Relaxed structures from a DFT study of Ti on Si's site at the C core of the basal 30° Shockley partial in SiC (P63mc)

They can include metastable forms and reference structures, such as a clean host or a free molecule. Learned potentials proposed many of the starting structures, and made any amorphous part.

The defect in the dipole's cell (C448Si447Ti, charge -1, net moment 1 μB), relaxed in r2SCAN:
896
Lattice="19.1785 -20.1684 -0.681 18.2296 20.1684 0.7312 0 0 12.3107" pbc="T T T"
Si 17.15 0.312 0.037
Si 20.818 -2.199 0.136
C 15.401 -0.33 0.093
Si 11.918 0.257 0.061
C 17.265 -17.957 0.188
Si 20.83 -17.333 0.19
C 20.882 -15.442 0.246
C 20.897 -5.353 0.244
Si 19.106 -4.728 0.231
C 19.053 -2.834 0.162
C 24.432 -2.8 0.187
Si 15.492 -2.217 0.196
Si 26.209 -2.137 0.198
C 15.55 -15.434 0.284
Si 19.112 -14.809 0.258
C 19.139 -12.913 0.29
C 24.499 -12.925 0.313
Si 15.584 -12.287 0.325
Si 20.925 -12.29 0.29
C 15.592 -10.403 0.325
C 20.931 -10.398 0.302
Si 17.369 -9.772 0.302
Si 22.715 -9.763 0.324
C 17.362 -7.879 0.285
C 22.706 -7.86 0.318
Si 15.583 -7.26 0.299
Si 20.919 -7.244 0.285
C 15.563 -5.376 0.273
Si 13.782 -4.755 0.312
Si 24.474 -4.696 0.28
C 13.744 -2.865 0.276
Si 10.25 -2.298 0.334
C 13.805 -12.903 0.364
C 10.257 -10.391 0.427
C 26.287 -10.399 0.386
Si 12.037 -9.773 0.376
C 12.033 -7.892 0.356
Si 10.253 -7.283 0.416
Si 26.285 -7.212 0.393
C 10.25 -5.413 0.419
C 26.281 -5.298 0.36
Si 28.072 -9.77 0.451
C 28.067 -7.854 0.478
Si 8.48 -4.78 0.492
Si 29.895 -4.699 0.544
C 8.489 -2.904 0.529
C 31.673 -5.349 0.597
C 29.939 -2.801 0.603
Si 4.996 -2.221 0.644
Si 8.648 0.26 0.58
C 3.216 -2.846 0.661
Si 31.752 -2.192 0.689
C 5.067 -0.33 0.74
C 31.878 -0.297 0.835
Si 3.321 0.313 0.77
Si 35.418 0.321 0.834
Si 30.142 0.344 0.91
C 3.415 2.202 0.866
Si 7.058 2.79 0.929
C 8.802 2.102 1.025
C 30.201 2.243 1.025
Si 33.737 2.846 0.96
C 7.084 4.69 0.993
Si 5.305 5.337 0.961
Si 7.113 7.861 1.037
Si 28.48 2.972 1.143
Si 10.69 5.302 1.119
Si 32.016 5.375 1.069
C 10.701 7.229 1.136
C 28.491 4.828 1.164
Si 26.711 5.421 1.242
C 26.709 7.298 1.233
Si 12.474 7.858 1.214
Si 28.488 7.905 1.173
C 12.469 9.761 1.22
Si 24.927 10.399 1.227
C 24.928 12.28 1.221
Si 12.472 12.923 1.249
C 25 2.252 1.318
C 12.508 4.69 1.276
C 23.184 4.753 1.325
Si 16.08 5.349 1.339
Si 21.406 5.372 1.347
C 16.056 7.247 1.29
C 21.386 7.264 1.313
Si 17.829 7.876 1.309
Si 23.154 7.897 1.286
C 17.82 9.766 1.295
C 23.15 9.776 1.266
Si 14.25 10.392 1.265
Si 19.597 10.399 1.294
C 14.255 12.294 1.283
C 19.603 12.292 1.299
Si 17.827 12.915 1.308
Si 23.158 12.908 1.268
C 17.851 14.805 1.338
C 23.172 14.789 1.297
Si 16.08 15.438 1.338
Si 21.409 15.431 1.334
Si 25.074 0.352 1.439
C 19.715 2.216 1.434
Si 12.584 2.785 1.396
Si 17.927 2.837 1.437
Si 23.226 2.865 1.375
C 17.871 4.726 1.367
C 16.13 17.334 1.398
Si 17.92 17.964 1.414
C 23.344 -0.297 1.529
Si 19.81 0.321 1.54
C 14.398 2.194 1.464
C 17.998 19.859 1.491
C 18.064 -0.322 1.581
Si 14.468 0.303 1.615
C 19.924 -17.959 1.715
Si 18.163 -17.329 1.736
C 16.396 -2.846 1.735
C 21.731 -2.822 1.698
Si 18.151 -2.209 1.69
Si 23.502 -2.182 1.691
C 12.683 -0.365 1.708
C 18.212 -15.439 1.791
Si 16.445 -14.805 1.823
Si 21.791 -14.816 1.794
C 21.816 -12.915 1.827
Si 18.251 -12.29 1.834
Si 23.607 -12.295 1.849
C 18.259 -10.401 1.84
Si 20.039 -9.768 1.838
C 14.695 -7.88 1.847
C 20.031 -7.871 1.825
Si 18.248 -7.252 1.817
C 18.226 -5.365 1.782
C 23.582 -5.334 1.821
Si 16.442 -4.738 1.794
Si 21.783 -4.718 1.777
C 27.207 -2.72 1.817
Si 12.835 -2.237 1.813
C 16.469 -12.912 1.854
Si 12.924 -12.274 1.914
C 12.928 -10.397 1.906
C 23.609 -10.396 1.869
Si 14.702 -9.77 1.867
Si 25.395 -9.76 1.914
C 25.387 -7.846 1.921
Si 12.913 -7.264 1.883
Si 23.598 -7.231 1.862
C 12.895 -5.379 1.867
Si 11.113 -4.753 1.941
Si 27.191 -4.655 1.905
C 11.069 -2.829 1.947
Si 9.364 -9.773 1.974
C 9.362 -7.899 1.961
Si 7.589 -7.275 2.02
Si 28.965 -7.224 2.035
C 7.597 -5.401 2.041
C 28.975 -5.317 2.052
Si 5.837 -4.751 2.101
Si 7.662 -2.259 2.111
Si 29.051 -2.159 2.144
Si 32.581 -4.722 2.16
C 5.872 -2.861 2.157
C 32.63 -2.824 2.227
Si 2.345 -2.209 2.21
C 7.816 -0.377 2.188
Si 34.43 -2.201 2.264
C 2.413 -0.315 2.286
Si 0.663 0.319 2.311
Si 6.02 0.29 2.268
Si 27.636 0.55 2.348
C 34.517 -0.306 2.362
Si 32.76 0.33 2.4
C 6.108 2.175 2.433
Si 4.337 2.818 2.422
C 29.274 -0.293 2.454
C 32.842 2.22 2.494
C 4.389 4.713 2.483
Si 9.777 2.731 2.586
Si 31.091 2.862 2.566
C 9.793 4.651 2.63
C 31.124 4.751 2.614
Si 8.004 5.307 2.552
C 8.01 7.225 2.583
C 27.621 2.369 2.706
Si 29.37 5.419 2.695
C 29.376 7.296 2.704
Si 9.797 7.852 2.654
C 9.787 9.761 2.683
Si 11.57 10.393 2.748
Si 25.853 2.918 2.827
C 25.829 4.791 2.8
Si 13.399 5.333 2.81
Si 24.056 5.397 2.848
C 13.381 7.236 2.77
C 24.044 7.282 2.823
Si 15.156 7.867 2.818
Si 20.494 7.884 2.85
Si 25.818 7.904 2.778
C 15.146 9.762 2.81
C 20.487 9.77 2.831
C 25.816 9.777 2.758
Si 16.926 10.395 2.831
Si 22.262 10.402 2.81
C 11.57 12.303 2.774
C 16.932 12.292 2.843
C 22.267 12.289 2.81
Si 15.153 12.916 2.831
Si 20.495 12.915 2.838
C 11.622 2.135 2.912
C 22.361 2.23 2.934
C 15.201 4.719 2.883
C 20.531 4.736 2.899
Si 18.748 5.361 2.898
C 18.724 7.256 2.856
C 15.177 14.809 2.862
C 20.515 14.8 2.867
Si 18.748 15.436 2.886
C 18.792 17.329 2.942
C 26.056 -0.247 2.992
Si 22.448 0.335 3.05
C 17.061 2.207 2.993
Si 15.268 2.828 2.977
Si 20.582 2.848 2.959
C 15.414 -0.336 3.144
C 20.703 -0.311 3.098
Si 17.158 0.312 3.099
C 19.052 -2.834 3.243
Si 20.816 -2.199 3.216
C 17.264 -17.956 3.265
Si 20.83 -17.333 3.266
C 20.883 -15.442 3.323
Si 19.111 -14.809 3.335
C 15.565 -5.377 3.348
C 20.896 -5.354 3.323
Si 19.105 -4.729 3.31
C 13.747 -2.871 3.337
C 24.449 -2.787 3.263
Si 15.495 -2.222 3.264
Si 26.237 -2.118 3.282
Si 11.799 0.259 3.299
C 15.55 -15.434 3.361
C 13.805 -12.903 3.441
C 19.139 -12.913 3.367
C 24.499 -12.924 3.39
Si 15.584 -12.287 3.4
Si 20.925 -12.291 3.368
C 15.592 -10.403 3.4
C 20.931 -10.398 3.38
Si 17.369 -9.772 3.379
Si 22.714 -9.764 3.401
C 12.034 -7.893 3.433
C 17.362 -7.879 3.361
C 22.705 -7.862 3.396
Si 15.583 -7.261 3.377
Si 20.919 -7.245 3.363
C 26.283 -5.298 3.436
Si 13.784 -4.758 3.386
Si 24.48 -4.69 3.357
C 10.257 -10.389 3.505
C 26.287 -10.402 3.463
Si 12.037 -9.774 3.452
Si 28.071 -9.768 3.53
Si 10.253 -7.285 3.484
Si 26.285 -7.212 3.47
C 10.248 -5.416 3.489
C 28.066 -7.853 3.556
Si 8.476 -4.79 3.58
Si 29.893 -4.7 3.626
C 8.475 -2.921 3.639
Si 10.229 -2.313 3.594
C 31.672 -5.349 3.675
C 3.216 -2.846 3.732
C 29.935 -2.802 3.694
Si 4.997 -2.222 3.712
Si 31.747 -2.187 3.774
C 5.074 -0.329 3.782
Si 3.324 0.312 3.826
Si 8.593 0.267 3.826
C 31.859 -0.293 3.932
Si 35.419 0.321 3.912
C 3.416 2.201 3.94
Si 30.101 0.352 4.005
Si 7.036 2.8 4.006
Si 33.737 2.847 4.036
Si 5.3 5.34 4.038
C 8.817 2.14 4.07
C 30.204 2.241 4.109
C 7.08 4.695 4.07
Si 32.017 5.375 4.146
Si 7.114 7.858 4.116
C 10.218 -0.506 4.154
Si 28.475 2.928 4.23
C 28.486 4.803 4.245
Si 10.698 5.294 4.197
C 10.693 7.213 4.204
C 12.506 4.69 4.341
Si 26.713 5.415 4.32
C 26.71 7.295 4.31
Si 12.474 7.852 4.289
Si 28.487 7.907 4.251
C 12.465 9.756 4.297
C 23.151 9.776 4.344
Si 14.248 10.39 4.342
Si 24.927 10.4 4.304
C 24.929 12.28 4.297
Si 12.472 12.923 4.327
Si 23.158 12.909 4.343
C 25.001 2.262 4.392
Si 12.539 2.796 4.441
C 17.87 4.727 4.447
C 23.185 4.754 4.402
Si 16.079 5.351 4.418
Si 21.407 5.373 4.424
C 16.057 7.248 4.37
C 21.386 7.265 4.39
Si 17.829 7.877 4.388
Si 23.155 7.897 4.363
C 17.82 9.766 4.373
Si 19.597 10.399 4.372
C 14.253 12.292 4.361
C 19.603 12.292 4.377
Si 17.827 12.915 4.386
C 17.851 14.804 4.416
C 23.172 14.79 4.37
Si 16.08 15.438 4.415
Si 21.409 15.431 4.409
Si 25.115 0.37 4.5
C 14.367 2.193 4.511
C 19.714 2.215 4.516
Si 17.926 2.837 4.519
Si 23.228 2.866 4.45
C 16.13 17.333 4.475
Si 17.92 17.964 4.491
C 23.366 -0.289 4.59
Si 19.802 0.32 4.621
C 17.997 19.858 4.569
C 18.048 -0.321 4.664
Si 14.54 0.3 4.672
C 19.922 -17.96 4.79
Si 18.161 -17.33 4.812
C 16.386 -2.843 4.816
C 21.736 -2.82 4.772
Si 18.146 -2.209 4.769
Si 23.507 -2.174 4.764
C 12.85 -0.366 4.758
C 18.211 -15.439 4.869
Si 16.444 -14.805 4.901
Si 21.788 -14.812 4.872
C 16.468 -12.911 4.932
C 21.816 -12.914 4.905
Si 18.251 -12.29 4.911
Si 23.607 -12.296 4.928
C 18.258 -10.401 4.917
C 23.609 -10.396 4.947
Si 14.707 -9.776 4.944
Si 20.039 -9.768 4.916
C 14.706 -7.894 4.925
C 20.029 -7.872 4.903
Si 18.246 -7.252 4.895
Si 23.598 -7.231 4.938
C 12.928 -5.42 4.945
C 18.223 -5.364 4.86
C 23.583 -5.334 4.895
Si 16.437 -4.737 4.873
Si 21.785 -4.717 4.853
C 27.198 -2.73 4.898
Si 12.875 -2.258 4.883
Si 12.924 -12.274 4.991
C 12.928 -10.397 4.984
Si 25.395 -9.761 4.992
C 9.365 -7.892 5.039
C 25.388 -7.847 4.998
Si 12.93 -7.286 4.961
Si 11.154 -4.836 5.016
Si 27.189 -4.658 4.983
C 11.168 -3.009 5.017
Si 9.366 -9.77 5.053
Si 7.588 -7.279 5.099
Si 28.965 -7.225 5.113
C 7.588 -5.409 5.12
C 28.973 -5.32 5.13
Si 5.827 -4.757 5.179
Si 32.582 -4.723 5.236
C 5.84 -2.873 5.235
Si 7.6 -2.251 5.189
Si 29.022 -2.148 5.223
C 32.635 -2.827 5.302
Si 2.351 -2.209 5.287
Si 34.432 -2.201 5.341
C 7.61 -0.361 5.278
C 2.429 -0.315 5.361
C 34.524 -0.306 5.437
Si 0.669 0.318 5.387
Si 5.924 0.302 5.355
C 29.161 -0.262 5.516
Si 32.772 0.331 5.469
C 6.093 2.186 5.507
Si 4.327 2.83 5.498
C 32.846 2.221 5.571
Si 31.095 2.864 5.64
C 4.383 4.72 5.561
Si 8.001 5.306 5.635
Si 9.793 2.738 5.672
C 9.796 4.653 5.704
C 31.126 4.752 5.691
C 8.008 7.221 5.662
Si 9.794 7.846 5.732
C 27.592 2.373 5.779
Si 29.371 5.421 5.764
C 13.377 7.23 5.846
C 29.377 7.297 5.778
C 9.787 9.756 5.759
C 25.817 9.779 5.836
Si 11.569 10.392 5.826
C 10.241 -0.516 5.895
Si 25.839 2.929 5.902
C 25.823 4.798 5.879
Si 13.391 5.325 5.892
Si 24.053 5.401 5.925
C 18.725 7.257 5.933
C 24.043 7.284 5.901
Si 15.154 7.865 5.895
Si 20.496 7.885 5.927
Si 25.818 7.905 5.855
C 15.144 9.76 5.888
C 20.488 9.771 5.909
Si 16.925 10.394 5.909
Si 22.263 10.402 5.887
C 11.569 12.301 5.852
C 16.932 12.291 5.92
C 22.268 12.29 5.887
Si 15.152 12.914 5.909
Si 20.496 12.915 5.915
C 15.178 14.807 5.939
C 20.516 14.801 5.944
C 25.949 -0.285 6.048
C 11.637 2.155 5.973
C 22.367 2.23 6.011
Si 15.235 2.824 6.046
Si 20.586 2.847 6.036
C 15.192 4.715 5.96
C 20.534 4.736 5.976
Si 18.75 5.362 5.975
Si 18.749 15.436 5.963
C 18.794 17.33 6.019
Si 22.461 0.335 6.117
Si 27.59 0.554 6.142
C 17.04 2.207 6.068
C 20.713 -0.312 6.17
Si 11.865 0.267 6.207
Si 17.148 0.312 6.194
C 17.265 -17.957 6.344
Si 20.824 -17.332 6.341
C 19.055 -2.835 6.317
C 24.433 -2.8 6.342
Si 20.82 -2.2 6.292
C 15.399 -0.329 6.251
C 15.55 -15.434 6.44
C 20.881 -15.441 6.4
Si 19.111 -14.809 6.413
C 19.138 -12.913 6.445
Si 20.925 -12.29 6.446
C 17.362 -7.879 6.44
Si 20.919 -7.244 6.44
C 15.562 -5.376 6.428
C 20.898 -5.353 6.399
Si 19.106 -4.729 6.386
Si 24.474 -4.696 6.435
C 13.743 -2.862 6.433
Si 15.492 -2.217 6.353
Si 26.209 -2.137 6.354
C 13.804 -12.903 6.52
C 24.5 -12.927 6.468
Si 15.584 -12.288 6.48
C 15.592 -10.403 6.48
C 20.931 -10.397 6.457
C 26.287 -10.402 6.54
Si 12.037 -9.774 6.531
Si 17.369 -9.772 6.457
Si 22.715 -9.764 6.479
C 12.033 -7.894 6.511
C 22.706 -7.861 6.473
Si 15.582 -7.26 6.455
Si 26.285 -7.212 6.548
C 26.281 -5.298 6.515
Si 13.781 -4.754 6.468
Si 10.247 -2.317 6.488
C 10.257 -10.391 6.582
Si 28.07 -9.768 6.608
C 28.066 -7.853 6.633
Si 10.253 -7.285 6.572
C 10.25 -5.415 6.575
Si 8.478 -4.788 6.645
Si 29.895 -4.699 6.699
C 8.485 -2.915 6.679
Si 8.655 0.245 6.732
C 31.673 -5.349 6.752
C 3.214 -2.848 6.814
C 29.939 -2.801 6.759
Si 4.993 -2.224 6.796
Si 31.753 -2.191 6.844
C 5.06 -0.333 6.887
Si 3.316 0.312 6.921
C 31.879 -0.296 6.991
Si 35.418 0.321 6.99
C 3.405 2.202 7.012
Si 30.142 0.344 7.065
C 8.834 2.109 7.112
Si 7.036 2.782 7.08
Si 33.737 2.846 7.115
C 7.084 4.683 7.148
Si 5.301 5.335 7.117
C 30.202 2.243 7.18
Si 32.016 5.375 7.225
Si 7.114 7.857 7.197
Si 28.48 2.972 7.298
C 28.491 4.828 7.319
Si 10.69 5.294 7.285
C 10.691 7.213 7.28
Si 28.488 7.905 7.328
C 12.496 4.687 7.427
Si 26.711 5.421 7.397
C 16.057 7.248 7.445
C 26.709 7.298 7.388
Si 12.473 7.851 7.367
Si 23.155 7.897 7.442
C 12.465 9.755 7.375
C 23.15 9.776 7.422
Si 14.248 10.389 7.421
Si 19.597 10.399 7.449
Si 24.927 10.399 7.383
C 14.253 12.292 7.439
C 24.928 12.279 7.377
Si 12.472 12.923 7.405
Si 23.158 12.907 7.423
C 25.001 2.253 7.473
Si 12.511 2.79 7.535
Si 23.227 2.865 7.531
C 17.871 4.727 7.52
C 23.185 4.753 7.481
Si 16.079 5.351 7.492
Si 21.407 5.373 7.503
C 21.386 7.265 7.469
Si 17.83 7.876 7.464
C 17.82 9.766 7.45
C 19.603 12.292 7.454
Si 17.827 12.915 7.463
C 17.851 14.805 7.493
C 23.171 14.788 7.451
Si 16.08 15.438 7.493
Si 21.408 15.43 7.488
Si 25.075 0.352 7.595
C 14.338 2.191 7.594
C 19.715 2.216 7.587
Si 17.926 2.838 7.588
C 16.13 17.334 7.553
Si 17.92 17.964 7.569
C 17.997 19.859 7.646
C 18.065 -0.323 7.735
C 23.345 -0.297 7.685
Si 19.811 0.321 7.694
Si 18.152 -2.21 7.844
Si 23.502 -2.182 7.847
Si 14.45 0.3 7.763
C 19.923 -17.959 7.869
Si 18.163 -17.328 7.891
C 18.211 -15.439 7.946
Si 21.789 -14.815 7.95
C 18.226 -5.365 7.937
Si 16.442 -4.739 7.949
Si 21.783 -4.718 7.932
C 16.397 -2.848 7.89
C 21.732 -2.823 7.853
C 12.661 -0.349 7.855
Si 16.445 -14.805 7.978
C 16.469 -12.912 8.009
C 21.815 -12.915 7.982
Si 18.251 -12.29 7.989
Si 23.607 -12.296 8.005
C 18.259 -10.401 7.995
C 23.609 -10.396 8.023
Si 14.702 -9.771 8.022
Si 20.039 -9.768 7.993
C 14.694 -7.881 8.003
C 20.031 -7.872 7.98
Si 12.913 -7.265 8.038
Si 18.248 -7.253 7.973
Si 23.598 -7.231 8.017
C 12.893 -5.381 8.022
C 23.582 -5.334 7.976
C 27.207 -2.72 7.972
Si 12.826 -2.231 7.964
Si 12.924 -12.274 8.069
C 12.927 -10.398 8.062
Si 9.364 -9.774 8.13
Si 25.394 -9.76 8.069
C 9.362 -7.899 8.116
C 25.387 -7.846 8.075
Si 11.112 -4.755 8.097
Si 27.191 -4.655 8.06
C 11.065 -2.831 8.104
Si 7.589 -7.276 8.175
Si 28.965 -7.224 8.19
C 7.596 -5.403 8.196
C 28.975 -5.317 8.207
Si 5.834 -4.754 8.256
Si 32.581 -4.722 8.315
C 5.866 -2.865 8.31
Si 7.655 -2.27 8.256
Si 29.051 -2.159 8.299
C 7.8 -0.397 8.318
C 32.631 -2.824 8.382
Si 2.345 -2.209 8.366
Si 34.43 -2.201 8.42
C 2.413 -0.315 8.441
Si 6.009 0.285 8.414
C 34.518 -0.306 8.518
Si 0.663 0.319 8.466
Si 27.636 0.55 8.504
C 29.274 -0.293 8.61
Si 32.761 0.33 8.556
C 6.076 2.171 8.565
C 32.843 2.22 8.65
Si 4.32 2.818 8.565
C 4.385 4.714 8.638
Si 31.092 2.862 8.721
Si 7.997 5.306 8.718
C 8.008 7.224 8.741
Si 9.736 2.723 8.765
C 9.782 4.645 8.784
C 31.124 4.751 8.77
Si 9.797 7.851 8.81
C 9.786 9.761 8.835
C 27.621 2.369 8.861
Si 29.37 5.419 8.85
C 13.381 7.234 8.919
C 29.376 7.296 8.859
Si 25.818 7.904 8.934
C 25.816 9.777 8.914
Si 11.569 10.392 8.904
C 11.57 12.303 8.929
Si 25.854 2.918 8.982
C 15.197 4.715 9.031
C 25.829 4.791 8.955
Si 13.396 5.33 8.969
Si 24.056 5.397 9.003
C 18.724 7.256 9.011
C 24.045 7.282 8.978
Si 15.156 7.866 8.971
Si 20.494 7.884 9.005
C 15.146 9.761 8.966
C 20.487 9.77 8.987
Si 16.926 10.394 8.987
Si 22.262 10.402 8.965
C 16.932 12.292 8.998
C 22.267 12.289 8.965
Si 15.153 12.916 8.987
Si 20.495 12.914 8.993
C 15.178 14.809 9.017
C 20.515 14.8 9.023
Si 18.748 15.436 9.041
C 26.056 -0.247 9.148
C 11.589 2.137 9.095
C 17.053 2.205 9.134
C 22.361 2.23 9.089
Si 15.255 2.825 9.111
Si 20.581 2.848 9.113
C 20.531 4.736 9.054
Si 18.748 5.361 9.052
C 18.792 17.329 9.097
Si 17.154 0.31 9.248
Si 22.448 0.335 9.205
C 15.41 -0.337 9.29
C 20.703 -0.312 9.252
C 17.265 -17.956 9.421
Si 20.83 -17.333 9.421
C 19.052 -2.834 9.397
C 24.449 -2.787 9.419
Si 15.493 -2.223 9.415
Si 20.816 -2.199 9.371
Si 26.237 -2.118 9.437
C 15.55 -15.434 9.517
C 20.882 -15.442 9.479
Si 19.111 -14.809 9.49
C 19.139 -12.913 9.523
C 24.496 -12.922 9.545
Si 20.925 -12.29 9.523
C 20.931 -10.398 9.535
Si 17.369 -9.772 9.534
C 17.362 -7.88 9.517
Si 15.583 -7.261 9.532
Si 20.919 -7.245 9.518
C 15.564 -5.377 9.502
C 20.897 -5.354 9.478
Si 13.783 -4.759 9.538
Si 19.105 -4.729 9.465
Si 24.48 -4.69 9.512
C 13.746 -2.873 9.485
Si 11.784 0.256 9.46
C 13.805 -12.903 9.597
Si 15.585 -12.287 9.556
C 15.592 -10.403 9.555
C 26.286 -10.399 9.616
Si 12.037 -9.773 9.607
Si 22.715 -9.764 9.557
C 12.033 -7.893 9.589
C 22.705 -7.862 9.551
Si 10.253 -7.285 9.64
Si 26.286 -7.212 9.625
C 10.247 -5.416 9.646
C 26.283 -5.298 9.591
C 10.257 -10.389 9.661
Si 28.071 -9.769 9.686
C 28.067 -7.853 9.711
Si 8.475 -4.79 9.735
C 31.672 -5.349 9.83
Si 29.893 -4.7 9.782
C 8.469 -2.92 9.792
C 29.935 -2.802 9.849
Si 10.223 -2.309 9.75
C 3.216 -2.846 9.887
Si 4.996 -2.223 9.868
Si 31.747 -2.187 9.929
C 5.073 -0.331 9.936
Si 8.555 0.243 9.951
Si 3.324 0.312 9.981
C 31.859 -0.293 10.087
Si 35.421 0.322 10.068
C 8.674 2.072 10.093
C 3.415 2.202 10.094
Si 6.995 2.791 10.138
Si 30.102 0.352 10.16
Si 33.738 2.846 10.192
C 7.074 4.692 10.228
Si 5.301 5.341 10.196
C 10.204 -0.497 10.307
C 30.204 2.241 10.265
Si 32.018 5.375 10.302
C 10.703 7.229 10.344
Si 7.112 7.861 10.275
Si 28.475 2.928 10.385
C 28.486 4.803 10.401
Si 10.688 5.297 10.37
Si 12.475 7.856 10.44
Si 28.487 7.907 10.406
C 25 2.262 10.547
C 12.512 4.692 10.499
Si 26.713 5.415 10.476
C 16.055 7.246 10.523
C 21.386 7.265 10.546
C 26.71 7.295 10.466
Si 17.828 7.875 10.542
Si 23.154 7.897 10.519
C 12.469 9.76 10.452
C 17.819 9.765 10.528
C 23.15 9.776 10.499
Si 14.25 10.392 10.498
Si 19.597 10.398 10.527
Si 24.927 10.4 10.46
C 14.255 12.294 10.516
C 19.603 12.292 10.532
C 24.929 12.281 10.454
Si 12.472 12.923 10.483
Si 17.827 12.915 10.541
Si 23.158 12.908 10.499
C 23.172 14.788 10.526
Si 12.58 2.798 10.612
Si 23.227 2.866 10.605
C 17.869 4.725 10.599
C 23.184 4.754 10.558
Si 16.077 5.347 10.571
Si 21.406 5.373 10.579
C 17.852 14.804 10.571
Si 16.08 15.438 10.571
Si 21.408 15.431 10.564
C 16.131 17.334 10.631
Si 17.921 17.964 10.647
C 23.365 -0.289 10.745
Si 25.114 0.37 10.655
C 14.396 2.189 10.65
C 19.711 2.215 10.667
Si 17.922 2.835 10.667
C 17.999 19.859 10.725
C 18.046 -0.321 10.815
Si 14.541 0.295 10.82
Si 19.8 0.32 10.774
C 19.927 -17.96 10.948
C 21.735 -2.82 10.928
Si 18.144 -2.209 10.923
Si 23.507 -2.174 10.919
C 12.855 -0.386 10.898
Si 18.164 -17.33 10.969
C 18.212 -15.439 11.025
Si 21.789 -14.812 11.028
C 18.223 -5.364 11.015
Si 16.436 -4.737 11.028
Si 21.785 -4.716 11.009
C 16.385 -2.843 10.969
Si 12.876 -2.265 11.032
Si 16.445 -14.805 11.056
C 16.469 -12.911 11.087
C 21.815 -12.913 11.06
Si 12.924 -12.273 11.146
Si 18.251 -12.29 11.067
Si 23.607 -12.295 11.083
C 12.928 -10.396 11.139
C 18.259 -10.401 11.073
C 23.609 -10.395 11.102
Si 14.707 -9.776 11.1
Si 20.039 -9.768 11.071
Si 25.395 -9.76 11.147
C 14.705 -7.893 11.08
C 20.029 -7.871 11.058
Si 12.929 -7.284 11.116
Si 18.246 -7.252 11.05
Si 23.599 -7.231 11.093
C 12.927 -5.417 11.099
C 23.583 -5.334 11.05
Si 27.189 -4.658 11.138
C 27.198 -2.731 11.054
Si 9.366 -9.77 11.208
C 9.365 -7.891 11.195
C 25.388 -7.845 11.154
Si 11.152 -4.832 11.172
C 11.164 -3.002 11.173
Si 7.588 -7.277 11.255
Si 28.965 -7.226 11.268
C 7.589 -5.406 11.278
C 28.973 -5.32 11.286
Si 5.827 -4.757 11.335
Si 7.597 -2.252 11.347
Si 32.582 -4.723 11.392
C 5.838 -2.875 11.392
Si 2.352 -2.209 11.444
Si 29.022 -2.148 11.378
C 7.606 -0.372 11.438
C 32.636 -2.827 11.458
Si 34.432 -2.201 11.496
C 2.432 -0.314 11.518
Si 0.672 0.318 11.544
Si 5.925 0.303 11.513
C 34.525 -0.306 11.593
Si 32.773 0.331 11.625
C 29.161 -0.262 11.671
C 6.086 2.186 11.667
C 32.846 2.221 11.727
Ti 9.919 2.626 11.72
Si 4.328 2.829 11.658
C 4.382 4.721 11.717
Si 31.096 2.864 11.795
C 31.126 4.752 11.846
Si 8.021 5.309 11.794
C 8.001 7.234 11.816
C 27.592 2.373 11.935
C 9.8 4.754 11.876
Si 29.372 5.422 11.919
C 29.377 7.297 11.933
Si 9.798 7.839 11.886
C 9.788 9.757 11.914
C 10.254 -0.483 12.045
C 25.823 4.798 12.035
C 13.377 7.234 12.001
Si 15.153 7.865 12.05
Si 25.818 7.905 12.01
C 15.146 9.761 12.043
C 25.817 9.779 11.991
Si 11.57 10.392 11.981
Si 22.263 10.402 12.043
C 11.57 12.303 12.007
C 22.268 12.29 12.043
Si 25.838 2.929 12.057
C 15.196 4.713 12.115
C 20.532 4.736 12.131
Si 13.394 5.328 12.051
Si 18.748 5.36 12.129
Si 24.052 5.401 12.081
C 18.724 7.255 12.088
C 24.043 7.284 12.056
Si 20.494 7.884 12.082
C 20.487 9.77 12.064
Si 16.926 10.394 12.064
C 16.933 12.291 12.076
Si 15.153 12.916 12.064
Si 20.495 12.915 12.071
C 15.179 14.808 12.094
C 20.517 14.801 12.1
Si 18.749 15.436 12.119
C 25.948 -0.285 12.204
C 11.864 2.101 12.182
C 17.051 2.206 12.221
C 22.364 2.23 12.166
Si 15.251 2.821 12.203
Si 20.583 2.847 12.19
C 18.795 17.331 12.175
C 20.711 -0.312 12.325
Si 22.459 0.335 12.272
Si 27.59 0.554 12.297
